Relaxed structures: R-3m B6As(10-11) on F-43m InP(110)

2 cells of B6As(10-11) on 2 of InP(110), with [1-210] along [001]; the film is strained by −4.0% and −4.0% in the plane and +1.8% along its normal. The learned potential PET-MAD placed the film on the substrate, for up to three pairs of terminations. DFT then relaxed up to 6 Å on each side of the interface, with the rest of the substrate held and the rest of the film rigid, and the same atoms of each slab alone.

The interface (16 As, 96 B, 22 In and 22 P atoms), relaxed in r2SCAN+rVV10:
156
Lattice="0 5.886 0 -8.3241 0 0 0 0 56" pbc="T T F"
P -6.245 4.235 7.083
P -2.083 4.235 7.083
In -4.165 5.468 7.744
In -0.003 5.468 7.744
In -6.24 2.93 9.303
In -2.079 2.93 9.303
P -8.322 1.466 9.403
P -4.16 1.466 9.403
P -6.242 4.383 11.437
P -2.08 4.383 11.437
In -8.322 5.865 11.497
In -4.16 5.865 11.497
P -4.162 1.472 13.543
P 0 1.472 13.543
In -6.243 2.943 13.543
In -2.081 2.943 13.543
In -4.162 0 15.624
In 0 0 15.624
P -6.243 4.415 15.624
P -2.081 4.415 15.624
P -4.162 1.472 17.705
P 0 1.472 17.705
In -6.243 2.943 17.705
In -2.081 2.943 17.705
In -4.162 0 19.786
In 0 0 19.786
P -6.243 4.415 19.786
P -2.081 4.415 19.786
P -4.162 1.472 21.867
P 0 1.472 21.867
In -6.243 2.943 21.867
In -2.081 2.943 21.867
In -8.308 5.844 23.883
In -4.172 5.859 23.932
P -6.234 4.383 24.003
P -2.083 4.396 23.959
P -8.28 1.532 25.866
P -4.198 1.404 26.033
In -2.131 2.846 26.01
In -6.178 2.948 26.148
In -8.133 5.732 27.687
P -2.149 4.607 27.842
In -4.246 0.291 28.33
P -6.102 4.325 28.351
As -8.086 1.053 29.966
As -1.977 3.976 30.034
B -6.571 4.016 30.299
B -3.579 0.993 30.381
B -1.724 1.019 30.714
B -0.03 3.998 30.767
B -2.756 2.377 31.003
B -7.359 2.62 31.015
B -7.377 5.391 31.07
B -2.731 5.538 31.08
B -5.719 3.042 31.631
B -4.373 1.958 31.712
B -5.721 4.926 31.659
B -4.364 0.103 31.757
B -1.488 1.962 32.14
B -1.479 0.118 32.175
B -0.264 3.082 32.225
B -0.264 4.881 32.254
B -3.017 2.402 32.775
B -7.042 2.613 32.763
B -7.041 5.338 32.791
B -3.005 5.568 32.815
B -6.106 3.972 33.145
B -2.168 1.052 33.41
B -3.883 1.042 33.456
B -7.84 3.973 33.587
As -7.073 1.038 33.923
As -2.97 3.976 33.937
As -0.911 1.042 34.908
As -5.081 3.979 34.852
B -4.219 1.038 35.273
B -0.057 3.981 35.273
B -5.967 1.039 35.544
B -1.805 3.982 35.544
B -5.071 2.391 36.003
B -0.899 2.628 36.001
B -0.909 5.334 36.003
B -5.061 5.571 36.001
B -3.583 0.125 36.789
B -3.586 1.949 36.787
B -7.746 3.068 36.789
B -7.748 4.892 36.787
B -6.501 0.122 36.944
B -6.507 1.947 36.945
B -2.339 3.065 36.944
B -2.345 4.89 36.945
B -5.027 2.388 37.732
B -0.854 2.626 37.731
B -0.865 5.331 37.732
B -5.016 5.569 37.731
B -4.123 1.036 38.191
B -8.285 3.978 38.191
B -5.873 1.035 38.459
B -1.711 3.978 38.459
As -0.851 1.036 38.859
As -5.013 3.979 38.859
As -2.994 1.038 39.804
As -7.157 3.981 39.804
B -6.303 1.038 40.204
B -2.141 3.981 40.204
B -8.05 1.039 40.475
B -3.888 3.982 40.475
B -7.154 2.391 40.935
B -2.982 2.628 40.933
B -2.992 5.334 40.935
B -7.144 5.571 40.933
B -5.667 0.125 41.721
B -5.67 1.949 41.719
B -1.505 3.068 41.721
B -1.508 4.892 41.719
B -0.26 0.122 41.876
B -0.266 1.947 41.877
B -4.422 3.065 41.876
B -4.428 4.89 41.877
B -7.111 2.388 42.663
B -2.937 2.626 42.663
B -2.949 5.331 42.663
B -7.099 5.569 42.663
B -6.207 1.036 43.123
B -2.045 3.978 43.123
B -7.956 1.035 43.391
B -3.794 3.978 43.391
As -2.935 1.036 43.791
As -7.097 3.979 43.791
As -5.073 1.039 44.723
As -0.911 3.982 44.723
B -0.074 1.038 45.149
B -4.237 3.982 45.149
B -1.807 1.039 45.406
B -5.969 3.982 45.406
B -0.914 2.409 45.87
B -5.075 2.611 45.87
B -5.076 5.352 45.87
B -0.913 5.554 45.87
B -7.78 0.148 46.666
B -7.78 1.933 46.666
B -3.618 3.091 46.666
B -3.618 4.876 46.666
B -2.352 0.059 46.758
B -2.353 2.018 46.756
B -6.514 3.002 46.758
B -6.515 4.961 46.756
B -5.044 2.545 47.662
B -0.882 2.479 47.661
B -5.044 5.423 47.661
B -0.882 5.488 47.662
B -0.147 1.041 47.972
B -4.309 3.984 47.972
B -1.899 1.041 48.118
B -6.061 3.984 48.118
As -4.383 1.039 48.949
As -0.221 3.982 48.949

The strained slab of R-3m B6As(10-11) alone (16 As and 96 B atoms), relaxed in r2SCAN+rVV10:
112
Lattice="0 5.886 0 -8.3241 0 0 0 0 33.6" pbc="T T F"
As -8.027 1.028 7.175
As -2.046 3.971 7.189
B -6.67 3.971 8.04
B -3.426 1.028 8.076
B -1.667 1.028 8.101
B -0.094 3.971 8.159
B -7.403 2.524 8.447
B -2.699 2.473 8.435
B -7.403 5.418 8.447
B -2.699 5.469 8.435
B -5.723 3.004 9.113
B -5.723 4.938 9.113
B -4.35 0.085 9.197
B -4.35 1.971 9.197
B -1.466 0.107 9.569
B -1.466 1.948 9.569
B -0.27 3.073 9.659
B -0.27 4.868 9.659
B -2.99 2.398 10.223
B -7.053 2.598 10.213
B -7.052 5.344 10.213
B -2.99 5.543 10.223
B -6.114 3.971 10.597
B -2.161 1.028 10.815
B -3.863 1.028 10.894
B -7.84 3.971 10.998
As -7.076 1.027 11.363
As -2.958 3.97 11.369
As -0.912 1.029 12.327
As -5.071 3.971 12.286
B -4.213 1.028 12.701
B -0.051 3.971 12.701
B -5.961 1.03 12.972
B -1.799 3.973 12.972
B -5.065 2.382 13.431
B -0.893 2.619 13.43
B -0.903 5.325 13.431
B -5.055 5.562 13.43
B -3.578 0.116 14.217
B -3.58 1.94 14.216
B -7.74 3.059 14.217
B -7.743 4.883 14.216
B -6.495 0.113 14.372
B -6.501 1.938 14.373
B -2.333 3.056 14.372
B -2.339 4.881 14.373
B -5.021 2.379 15.16
B -0.848 2.616 15.159
B -0.859 5.322 15.16
B -5.01 5.559 15.159
B -4.117 1.026 15.619
B -8.28 3.969 15.619
B -5.867 1.026 15.887
B -1.705 3.969 15.887
As -0.845 1.026 16.288
As -5.007 3.969 16.288
As -2.989 1.028 17.232
As -7.151 3.971 17.232
B -6.297 1.028 17.632
B -2.135 3.971 17.632
B -8.044 1.03 17.904
B -3.882 3.973 17.904
B -7.148 2.382 18.363
B -2.976 2.619 18.361
B -2.986 5.325 18.363
B -7.138 5.562 18.361
B -5.661 0.116 19.149
B -5.664 1.94 19.147
B -1.499 3.059 19.149
B -1.502 4.883 19.147
B -0.254 0.113 19.304
B -0.26 1.938 19.305
B -4.416 3.056 19.304
B -4.422 4.881 19.305
B -7.105 2.379 20.091
B -2.931 2.616 20.091
B -2.943 5.322 20.091
B -7.093 5.559 20.091
B -6.201 1.026 20.551
B -2.039 3.969 20.551
B -7.95 1.026 20.819
B -3.788 3.969 20.819
As -2.929 1.026 21.219
As -7.091 3.969 21.219
As -5.067 1.03 22.151
As -0.905 3.973 22.151
B -0.069 1.029 22.577
B -4.231 3.972 22.577
B -1.801 1.03 22.834
B -5.963 3.973 22.834
B -0.908 2.4 23.298
B -5.069 2.602 23.298
B -5.07 5.343 23.298
B -0.907 5.545 23.298
B -7.774 0.138 24.094
B -7.774 1.924 24.094
B -3.612 3.081 24.094
B -3.612 4.867 24.094
B -2.346 0.049 24.186
B -2.347 2.008 24.184
B -6.508 2.992 24.186
B -6.509 4.952 24.184
B -5.038 2.535 25.09
B -0.876 2.47 25.089
B -5.038 5.413 25.089
B -0.876 5.478 25.09
B -0.141 1.032 25.4
B -4.303 3.975 25.4
B -1.893 1.032 25.547
B -6.055 3.975 25.547
As -4.377 1.03 26.377
As -0.215 3.973 26.377
